Relaxed structures from a DFT study of a single Cu adatom at an A step (with a square microfacet), with Sn in every second site of its edge, of Cu(111)

They can include metastable forms and reference structures, such as a clean host or a free molecule. Learned potentials proposed many of the starting structures, and made any amorphous part.

A clean slab (Cu78Sn2), relaxed in r2SCAN+rVV10 with the first 40 atoms held:
80
Lattice="10.0709 0 0 0 10.3808 0 0 0 23.7" pbc="T T F"
Cu 0 1.221 2
Cu 2.518 1.221 2
Cu 5.035 1.221 2
Cu 7.553 1.221 2
Cu 1.259 9.465 2.432
Cu 3.777 9.465 2.432
Cu 6.294 9.465 2.432
Cu 8.812 9.465 2.432
Cu 0 7.328 2.864
Cu 2.518 7.328 2.864
Cu 5.035 7.328 2.864
Cu 7.553 7.328 2.864
Cu 1.259 5.19 3.295
Cu 3.777 5.19 3.295
Cu 6.294 5.19 3.295
Cu 8.812 5.19 3.295
Cu 0 3.053 3.727
Cu 2.518 3.053 3.727
Cu 5.035 3.053 3.727
Cu 7.553 3.053 3.727
Cu 1.259 0.916 4.159
Cu 3.777 0.916 4.159
Cu 6.294 0.916 4.159
Cu 8.812 0.916 4.159
Cu 0 9.16 4.591
Cu 2.518 9.16 4.591
Cu 5.035 9.16 4.591
Cu 7.553 9.16 4.591
Cu 1.259 7.022 5.022
Cu 3.777 7.022 5.022
Cu 6.294 7.022 5.022
Cu 8.812 7.022 5.022
Cu 0 4.885 5.454
Cu 2.518 4.885 5.454
Cu 5.035 4.885 5.454
Cu 7.553 4.885 5.454
Cu 1.259 2.748 5.886
Cu 3.777 2.748 5.886
Cu 6.294 2.748 5.886
Cu 8.812 2.748 5.886
Cu 0.001 0.606 6.316
Cu 2.517 0.606 6.316
Cu 5.036 0.606 6.316
Cu 7.552 0.606 6.316
Cu 3.777 8.852 6.748
Cu 8.812 8.852 6.748
Cu 1.259 8.855 6.75
Cu 6.294 8.855 6.75
Cu -0.001 6.706 7.165
Cu 2.518 6.706 7.165
Cu 5.035 6.706 7.165
Cu 7.554 6.706 7.165
Cu 1.259 4.562 7.593
Cu 3.777 4.559 7.599
Cu 6.294 4.562 7.593
Cu 8.812 4.559 7.599
Cu 2.522 2.409 8.024
Cu 5.031 2.409 8.024
Cu 7.557 2.409 8.024
Cu 10.067 2.409 8.024
Cu 1.259 0.272 8.514
Cu 3.777 0.259 8.514
Cu 6.294 0.272 8.514
Cu 8.812 0.259 8.514
Cu 0 8.528 8.887
Cu 2.517 8.528 8.887
Cu 5.036 8.528 8.887
Cu 7.553 8.528 8.887
Cu 1.259 6.419 9.295
Cu 3.777 6.418 9.302
Cu 6.294 6.419 9.295
Cu 8.812 6.418 9.302
Cu 0.003 4.323 9.727
Cu 2.515 4.323 9.727
Cu 5.038 4.323 9.727
Cu 7.55 4.323 9.727
Cu 1.259 2.199 10.136
Cu 6.294 2.199 10.136
Sn 3.777 2.069 10.525
Sn 8.812 2.069 10.525

A clean slab (Cu78Sn2), relaxed in PBEsol with the first 40 atoms held:
80
Lattice="10.08 0 0 0 10.3902 0 0 0 23.7213" pbc="T T F"
Cu 0 1.222 2.002
Cu 2.52 1.222 2.002
Cu 5.04 1.222 2.002
Cu 7.56 1.222 2.002
Cu 1.26 9.473 2.434
Cu 3.78 9.473 2.434
Cu 6.3 9.473 2.434
Cu 8.82 9.473 2.434
Cu 0 7.334 2.866
Cu 2.52 7.334 2.866
Cu 5.04 7.334 2.866
Cu 7.56 7.334 2.866
Cu 1.26 5.195 3.298
Cu 3.78 5.195 3.298
Cu 6.3 5.195 3.298
Cu 8.82 5.195 3.298
Cu 0 3.056 3.731
Cu 2.52 3.056 3.731
Cu 5.04 3.056 3.731
Cu 7.56 3.056 3.731
Cu 1.26 0.917 4.163
Cu 3.78 0.917 4.163
Cu 6.3 0.917 4.163
Cu 8.82 0.917 4.163
Cu 0 9.168 4.595
Cu 2.52 9.168 4.595
Cu 5.04 9.168 4.595
Cu 7.56 9.168 4.595
Cu 1.26 7.029 5.027
Cu 3.78 7.029 5.027
Cu 6.3 7.029 5.027
Cu 8.82 7.029 5.027
Cu 0 4.889 5.459
Cu 2.52 4.889 5.459
Cu 5.04 4.889 5.459
Cu 7.56 4.889 5.459
Cu 1.26 2.75 5.891
Cu 3.78 2.75 5.891
Cu 6.3 2.75 5.891
Cu 8.82 2.75 5.891
Cu 0.001 0.607 6.322
Cu 2.519 0.607 6.322
Cu 5.041 0.607 6.322
Cu 7.559 0.607 6.322
Cu 1.26 8.865 6.755
Cu 3.78 8.862 6.752
Cu 6.3 8.865 6.755
Cu 8.82 8.862 6.752
Cu -0.001 6.714 7.168
Cu 2.52 6.714 7.168
Cu 5.04 6.714 7.168
Cu 7.56 6.714 7.168
Cu 1.26 4.568 7.597
Cu 3.78 4.564 7.604
Cu 6.3 4.568 7.597
Cu 8.82 4.564 7.604
Cu 2.524 2.413 8.028
Cu 5.036 2.413 8.028
Cu 7.564 2.413 8.028
Cu 10.076 2.413 8.028
Cu 1.26 0.276 8.526
Cu 3.78 0.261 8.518
Cu 6.3 0.276 8.526
Cu 8.82 0.261 8.518
Cu 0 8.539 8.889
Cu 2.52 8.539 8.889
Cu 5.04 8.539 8.889
Cu 7.56 8.539 8.889
Cu 1.26 6.431 9.298
Cu 3.78 6.428 9.305
Cu 6.3 6.431 9.298
Cu 8.82 6.428 9.305
Cu 0.003 4.336 9.732
Cu 2.517 4.336 9.732
Cu 5.043 4.336 9.732
Cu 7.557 4.336 9.732
Cu 1.26 2.217 10.138
Cu 6.3 2.217 10.138
Sn 3.78 2.08 10.516
Sn 8.82 2.08 10.516

A clean slab (Cu78Sn2), relaxed in RPBE with the first 40 atoms held:
80
Lattice="10.3891 0 0 0 10.7089 0 0 0 24.4489" pbc="T T F"
Cu 0 1.26 2.063
Cu 2.597 1.26 2.063
Cu 5.194 1.26 2.063
Cu 7.792 1.26 2.063
Cu 1.299 9.764 2.509
Cu 3.896 9.764 2.509
Cu 6.493 9.764 2.509
Cu 9.091 9.764 2.509
Cu 0 7.559 2.954
Cu 2.597 7.559 2.954
Cu 5.194 7.559 2.954
Cu 7.792 7.559 2.954
Cu 1.299 5.354 3.4
Cu 3.896 5.354 3.4
Cu 6.493 5.354 3.4
Cu 9.091 5.354 3.4
Cu 0 3.15 3.845
Cu 2.597 3.15 3.845
Cu 5.194 3.15 3.845
Cu 7.792 3.15 3.845
Cu 1.299 0.945 4.29
Cu 3.896 0.945 4.29
Cu 6.493 0.945 4.29
Cu 9.091 0.945 4.29
Cu 0 9.449 4.736
Cu 2.597 9.449 4.736
Cu 5.194 9.449 4.736
Cu 7.792 9.449 4.736
Cu 1.299 7.244 5.181
Cu 3.896 7.244 5.181
Cu 6.493 7.244 5.181
Cu 9.091 7.244 5.181
Cu 0 5.04 5.627
Cu 2.597 5.04 5.627
Cu 5.194 5.04 5.627
Cu 7.792 5.04 5.627
Cu 1.299 2.835 6.072
Cu 3.896 2.835 6.072
Cu 6.493 2.835 6.072
Cu 9.091 2.835 6.072
Cu 0.001 0.626 6.51
Cu 2.596 0.626 6.51
Cu 5.196 0.626 6.51
Cu 7.791 0.626 6.51
Cu 1.299 9.136 6.957
Cu 3.896 9.135 6.956
Cu 6.493 9.136 6.957
Cu 9.091 9.135 6.956
Cu -0.001 6.917 7.384
Cu 2.598 6.917 7.384
Cu 5.194 6.917 7.384
Cu 7.792 6.917 7.384
Cu 1.299 4.704 7.827
Cu 3.896 4.699 7.836
Cu 6.493 4.704 7.827
Cu 9.091 4.699 7.836
Cu 2.601 2.481 8.278
Cu 5.191 2.481 8.278
Cu 7.796 2.481 8.278
Cu 10.385 2.481 8.278
Cu 1.299 0.281 8.778
Cu 3.896 0.27 8.779
Cu 6.493 0.281 8.778
Cu 9.091 0.27 8.779
Cu 0 8.797 9.156
Cu 2.597 8.797 9.156
Cu 5.194 8.797 9.156
Cu 7.792 8.797 9.156
Cu 1.299 6.625 9.579
Cu 3.896 6.622 9.588
Cu 6.493 6.625 9.579
Cu 9.091 6.622 9.588
Cu 0.002 4.467 10.03
Cu 2.595 4.467 10.03
Cu 5.196 4.467 10.03
Cu 7.79 4.467 10.03
Cu 1.299 2.287 10.456
Cu 6.493 2.287 10.456
Sn 3.896 2.153 10.845
Sn 9.091 2.153 10.845
